Relaxed crystal structures

LaScSe3 (Pnma), relaxed in r2SCAN+rVV10:
{"group": "Pnma", "cell": {"a": 7.539, "b": 10.024, "c": 6.779}, "sites": [["La", "4c", 0.1026, 0.25, 0.9604], ["Sc", "4b", 0, 0, 0.5], ["Se", "4c", 0.4694, 0.25, 0.124], ["Se", "8d", 0.3142, 0.0589, 0.6743]]}

LaYSe3 (Cmcm), relaxed in r2SCAN+rVV10:
{"group": "Cmcm", "cell": {"a": 4.1, "b": 13.268, "c": 10.072}, "sites": [["La", "4c", 0, 0.7476, 0.25], ["Y", "4a", 0, 0, 0], ["Se", "8f", 0, 0.3569, 0.0638], ["Se", "4c", 0, 0.0867, 0.25]]}

BaPtSe3 (Pnma), relaxed in r2SCAN:
{"group": "Pnma", "cell": {"a": 8.474, "b": 3.982, "c": 15.195}, "sites": [["Ba", "4c", 0.4091, 0.25, 0.8268], ["Pt", "4c", 0.1635, 0.25, 0.0504], ["Se", "4c", 0.2936, 0.25, 0.2006], ["Se", "4c", 0.166, 0.25, 0.5037], ["Se", "4c", 0.0106, 0.25, 0.9088]]}

LaTmSe3 (Cmcm), relaxed in r2SCAN+rVV10:
{"group": "Cmcm", "cell": {"a": 4.071, "b": 13.116, "c": 10.001}, "sites": [["La", "4c", 0, 0.7473, 0.25], ["Tm", "4a", 0, 0, 0], ["Se", "8f", 0, 0.358, 0.0617], ["Se", "4c", 0, 0.0832, 0.25]]}

SmIrSe3 (Pnma), relaxed in r2SCAN:
{"group": "Pnma", "cell": {"a": 8.326, "b": 3.942, "c": 13.105}, "sites": [["Sm", "4c", 0.4031, 0.25, 0.8282], ["Ir", "4c", 0.1782, 0.25, 0.0432], ["Se", "4c", 0.3191, 0.25, 0.2138], ["Se", "4c", 0.148, 0.25, 0.4961], ["Se", "4c", -0.0127, 0.25, 0.8985]]}

YIrSe3 (Pnma), relaxed in r2SCAN:
{"group": "Pnma", "cell": {"a": 8.365, "b": 3.911, "c": 12.85}, "sites": [["Y", "4c", 0.4105, 0.25, 0.8279], ["Ir", "4c", 0.1795, 0.25, 0.0412], ["Se", "4c", 0.3165, 0.25, 0.2161], ["Se", "4c", 0.1456, 0.25, 0.4941], ["Se", "4c", -0.0163, 0.25, 0.8973]]}

RhIrSe3 (Pna21), relaxed in r2SCAN:
{"group": "Pna2_1", "cell": {"a": 6.472, "b": 6.335, "c": 8.956}, "sites": [["Rh", "4a", 0.0352, 0.0023, 0.106], ["Ir", "4a", 0.4706, 0.0008, 0.8915], ["Se", "4a", 0.396, 0.1412, 0.1497], ["Se", "4a", 0.1085, 0.1393, 0.8482], ["Se", "4a", 0.2537, 0.7041, -0.0001]]}

AcIrSe3 (Pnma), relaxed in r2SCAN+rVV10:
{"group": "Pnma", "cell": {"a": 8.333, "b": 4.04, "c": 13.866}, "sites": [["Ac", "4c", 0.39, 0.25, 0.83], ["Ir", "4c", 0.1713, 0.25, 0.0489], ["Se", "4c", 0.321, 0.25, 0.2085], ["Se", "4c", 0.1597, 0.25, 0.5012], ["Se", "4c", -0.0012, 0.25, 0.9033]]}

TbIrSe3 (Pnma), relaxed in r2SCAN+rVV10:
{"group": "Pnma", "cell": {"a": 8.306, "b": 3.907, "c": 12.826}, "sites": [["Tb", "4c", 0.4068, 0.25, 0.828], ["Ir", "4c", 0.1798, 0.25, 0.0419], ["Se", "4c", 0.3188, 0.25, 0.2165], ["Se", "4c", 0.1449, 0.25, 0.4947], ["Se", "4c", -0.0152, 0.25, 0.8968]]}

Tb2Se3 (Fddd), relaxed in r2SCAN+rVV10:
{"group": "Fddd", "origin": 2, "cell": {"a": 11.498, "b": 8.209, "c": 24.481}, "sites": [["Tb", "16g", 0.125, 0.125, 0.0408], ["Tb", "16g", 0.125, 0.125, 0.378], ["Se", "16f", 0.125, 0.3677, 0.125], ["Se", "32h", 0.3729, 0.1325, 0.0438]]}

TbIrSe3 (Cmcm), relaxed in r2SCAN+rVV10:
{"group": "Cmcm", "cell": {"a": 3.929, "b": 11.2, "c": 9.281}, "sites": [["Tb", "4c", 0, 0.7782, 0.25], ["Ir", "4a", 0, 0, 0], ["Se", "8f", 0, 0.3611, 0.0332], ["Se", "4c", 0, 0.0871, 0.25]]}

TbIrSe3 (Pnma), relaxed in r2SCAN+rVV10:
{"group": "Pnma", "cell": {"a": 7.216, "b": 9.281, "c": 6.256}, "sites": [["Tb", "4c", 0.117, 0.25, 0.9321], ["Ir", "4b", 0, 0, 0.5], ["Se", "4c", 0.4548, 0.25, 0.1484], ["Se", "8d", 0.3194, 0.0515, 0.6555]]}
